Relaxed structures: Ni(111) on HfO2(210) (polar orthorhombic hafnia structure)

The metal film is strained to fit the substrate, and the learned potential PET-MAD placed it. DFT then relaxed the substrate's upper half and the film's two nearest planes, with the rest of the film rigid.

The substrate's slab alone (32 Hf and 64 O atoms), relaxed in r2SCAN+rVV10:
96
Lattice="0 5.0449 0 -22.6341 0 0 0 0 27.3195" pbc="T T F"
O -12.435 0.884 5.508
O -1.118 0.884 5.508
O -18.234 1.157 5.5
O -6.917 1.157 5.5
Hf -16.693 0.134 6.146
Hf -5.376 0.134 6.146
O -15.107 1.349 6.277
O -3.789 1.349 6.277
Hf -22.422 2.067 6.303
Hf -11.105 2.067 6.303
O -20.806 0.938 6.467
O -9.489 0.938 6.467
O -14.992 3.916 6.505
O -3.675 3.916 6.505
O -20.796 3.449 6.583
O -9.479 3.449 6.583
Hf -19.159 2.287 6.874
Hf -7.842 2.287 6.874
O -17.449 3.438 6.861
O -6.132 3.438 6.861
Hf -13.508 0.112 7.008
Hf -2.191 0.112 7.008
O -12.268 3.43 7.223
O -0.951 3.43 7.223
Hf -15.618 2.605 7.928
Hf -4.301 2.605 7.928
O -16.953 0.897 7.959
O -5.636 0.897 7.959
O -11.587 0.979 8.012
O -0.269 0.979 8.012
Hf -21.048 4.888 8.193
Hf -9.731 4.888 8.193
O -19.462 1.214 8.583
O -8.145 1.214 8.583
O -14.121 1.268 8.686
O -2.804 1.268 8.686
O -19.382 3.75 8.79
O -8.065 3.75 8.79
O -14.081 3.77 8.994
O -2.764 3.77 8.994
Hf -12.394 2.526 9.221
Hf -1.077 2.526 9.221
O -21.829 3.243 9.258
O -10.512 3.243 9.258
Hf -17.895 0.004 9.523
Hf -6.578 0.004 9.523
O -16.786 3.215 9.529
O -5.469 3.215 9.529
O -21.295 0.719 10.227
O -9.978 0.719 10.227
Hf -20.141 2.461 10.269
Hf -8.824 2.461 10.269
Hf -14.255 0.076 10.544
Hf -2.938 0.076 10.544
O -16.172 0.732 10.54
O -4.855 0.732 10.54
O -12.593 1.29 10.828
O -1.276 1.29 10.828
O -18.631 1.208 11.026
O -7.314 1.208 11.026
O -12.571 3.833 11.115
O -1.254 3.833 11.115
O -18.556 3.716 11.227
O -7.239 3.716 11.227
Hf -16.948 2.382 11.606
Hf -5.631 2.382 11.606
O -21.064 3.425 11.828
O -9.746 3.425 11.828
O -15.096 3.546 11.771
O -3.779 3.546 11.771
Hf -22.388 0.096 11.896
Hf -11.071 0.096 11.896
O -14.431 0.966 12.557
O -3.114 0.966 12.557
Hf -13.189 2.673 12.795
Hf -1.872 2.673 12.795
O -20.567 0.923 12.906
O -9.25 0.923 12.906
Hf -18.841 4.81 12.918
Hf -7.524 4.81 12.918
O -17.217 0.946 13.217
O -5.9 0.946 13.217
O -11.709 1.417 13.306
O -0.392 1.417 13.306
O -17.191 3.48 13.33
O -5.874 3.48 13.33
O -11.574 3.894 13.53
O -0.257 3.894 13.53
Hf -15.583 4.628 13.467
Hf -4.266 4.628 13.467
Hf -21.313 2.667 13.642
Hf -9.996 2.667 13.642
O -14.25 3.461 14.286
O -2.933 3.461 14.286
O -19.778 3.691 14.293
O -8.461 3.691 14.293

The strained film alone (80 Ni atoms), relaxed in r2SCAN+rVV10:
80
Lattice="0 5.0449 0 -22.6341 0 0 0 0 27.3195" pbc="T T F"
Ni -20.702 0.584 16.714
Ni -16.175 0.584 16.714
Ni -11.648 0.584 16.714
Ni -7.121 0.584 16.714
Ni -2.595 0.584 16.714
Ni -18.438 1.845 16.714
Ni -13.912 1.845 16.714
Ni -9.385 1.845 16.714
Ni -4.858 1.845 16.714
Ni -0.331 1.845 16.714
Ni -20.702 3.107 16.714
Ni -16.175 3.107 16.714
Ni -11.648 3.107 16.714
Ni -7.121 3.107 16.714
Ni -2.595 3.107 16.714
Ni -18.438 4.368 16.714
Ni -13.912 4.368 16.714
Ni -9.385 4.368 16.714
Ni -4.858 4.368 16.714
Ni -0.331 4.368 16.714
Ni -19.22 0.584 18.639
Ni -14.693 0.584 18.639
Ni -10.166 0.584 18.639
Ni -5.639 0.584 18.639
Ni -1.113 0.584 18.639
Ni -21.483 1.845 18.639
Ni -16.956 1.845 18.639
Ni -12.43 1.845 18.639
Ni -7.903 1.845 18.639
Ni -3.376 1.845 18.639
Ni -19.22 3.106 18.639
Ni -14.693 3.106 18.639
Ni -10.166 3.106 18.639
Ni -5.639 3.106 18.639
Ni -1.113 3.106 18.639
Ni -21.483 4.367 18.639
Ni -16.956 4.367 18.639
Ni -12.43 4.367 18.639
Ni -7.903 4.367 18.639
Ni -3.376 4.367 18.639
Ni -22.265 0.582 20.576
Ni -17.738 0.582 20.576
Ni -13.211 0.582 20.576
Ni -8.684 0.582 20.576
Ni -4.157 0.582 20.576
Ni -20.001 1.843 20.576
Ni -15.474 1.843 20.576
Ni -10.948 1.843 20.576
Ni -6.421 1.843 20.576
Ni -1.894 1.843 20.576
Ni -22.265 3.104 20.576
Ni -17.738 3.104 20.576
Ni -13.211 3.104 20.576
Ni -8.684 3.104 20.576
Ni -4.157 3.104 20.576
Ni -20.001 4.366 20.576
Ni -15.474 4.366 20.576
Ni -10.948 4.366 20.576
Ni -6.421 4.366 20.576
Ni -1.894 4.366 20.576
Ni -20.756 0.582 22.577
Ni -16.229 0.582 22.577
Ni -11.702 0.582 22.577
Ni -7.175 0.582 22.577
Ni -2.648 0.582 22.577
Ni -18.492 1.843 22.577
Ni -13.965 1.843 22.577
Ni -9.439 1.843 22.577
Ni -4.912 1.843 22.577
Ni -0.385 1.843 22.577
Ni -20.756 3.105 22.577
Ni -16.229 3.105 22.577
Ni -11.702 3.105 22.577
Ni -7.175 3.105 22.577
Ni -2.648 3.105 22.577
Ni -18.492 4.366 22.577
Ni -13.965 4.366 22.577
Ni -9.439 4.366 22.577
Ni -4.912 4.366 22.577
Ni -0.385 4.366 22.577
